Relaxed surfaces of BaAl2O4 (P-31m)

Miller indices refer to the conventional cell with roughly a = 5.2 Å, c = 8.3 Å. A slab's termination, or an adsorbate's site, needn't be the most stable one. Unless it was free, the lattice is the bulk crystal's, which may come from another functional.

A (0001) slab (16 Al, 8 Ba and 32 O atoms), relaxed in r2SCAN:
56
Lattice="5.3107 0 0 0 9.1983 0 0 0 32.3996" pbc="T T F"
Ba 0.039 0 8.305
O 2.083 0 9.658
O 1.623 2.794 9.739
O 1.623 6.404 9.739
O 4.344 1.668 9.784
O 4.344 7.53 9.784
O 4.595 4.599 9.883
Al 2.662 1.547 10.31
Al 0.005 3.079 10.3
Al 0.005 6.119 10.3
Al 2.662 7.651 10.31
Ba 2.67 4.599 11.876
O 2.663 1.495 12.047
O 2.663 7.703 12.047
O 0.005 3.013 12.052
O 0.005 6.185 12.052
Ba 5.287 0 12.197
Al 2.655 1.537 13.797
Al 0.003 3.067 13.792
Al 0.003 6.131 13.792
Al 2.655 7.661 13.797
O 3.349 0 14.32
O 0.987 1.702 14.333
O 3.647 2.881 14.325
O 0.671 4.599 14.331
O 3.647 6.317 14.325
O 0.987 7.497 14.333
Ba 5.303 0 16.246
Ba 2.663 4.599 16.153
O 1.984 0 18.068
O 4.319 1.718 18.075
O 1.668 2.898 18.066
O 4.617 4.599 18.08
O 1.668 6.301 18.066
O 4.319 7.481 18.075
Al 2.652 1.532 18.608
Al 0 3.062 18.603
Al 0 6.136 18.603
Al 2.652 7.666 18.608
Ba 2.679 4.599 20.203
O 2.65 1.586 20.347
O 2.65 7.612 20.347
O 5.303 3.104 20.353
O 5.303 6.094 20.353
Ba 5.296 0 20.524
Al 2.651 1.52 22.1
Al 5.304 3.052 22.089
Al 5.304 6.146 22.089
Al 2.651 7.679 22.1
O 3.371 0 22.516
O 3.622 2.931 22.616
O 3.622 6.268 22.616
O 1.032 1.805 22.661
O 0.572 4.599 22.742
O 1.032 7.393 22.661
Ba 2.616 4.599 24.094

A (0001) slab (8 Al, 4 Ba and 16 O atoms), relaxed in r2SCAN with the first 12 atoms held:
28
Lattice="5.3107 0 0 -2.6553 4.5992 0 0 0 30.526" pbc="T T F"
Ba 0 0 12.05
O 2.655 1.533 12.05
O 0 3.066 12.05
Al 2.655 1.533 13.795
Al 0 3.066 13.795
O 3.338 0 14.326
O 0.986 1.708 14.326
O -1.669 2.891 14.326
Ba 0 0 16.2
O 1.972 0 18.073
O -0.986 1.708 18.073
O 1.669 2.891 18.073
Ba 0 0 8.02
O 1.969 0 9.742
O -0.984 1.705 9.742
O 1.671 2.894 9.742
Al 2.655 1.533 10.322
Al 0 3.066 10.322
Al 2.655 1.533 18.636
Al 0 3.066 18.636
O 2.655 1.533 20.37
O 0 3.066 20.37
Ba 0 0 20.612
Al 2.655 1.533 22.153
Al 0 3.066 22.153
O 3.379 0 22.513
O 0.966 1.673 22.513
O -1.689 2.926 22.513
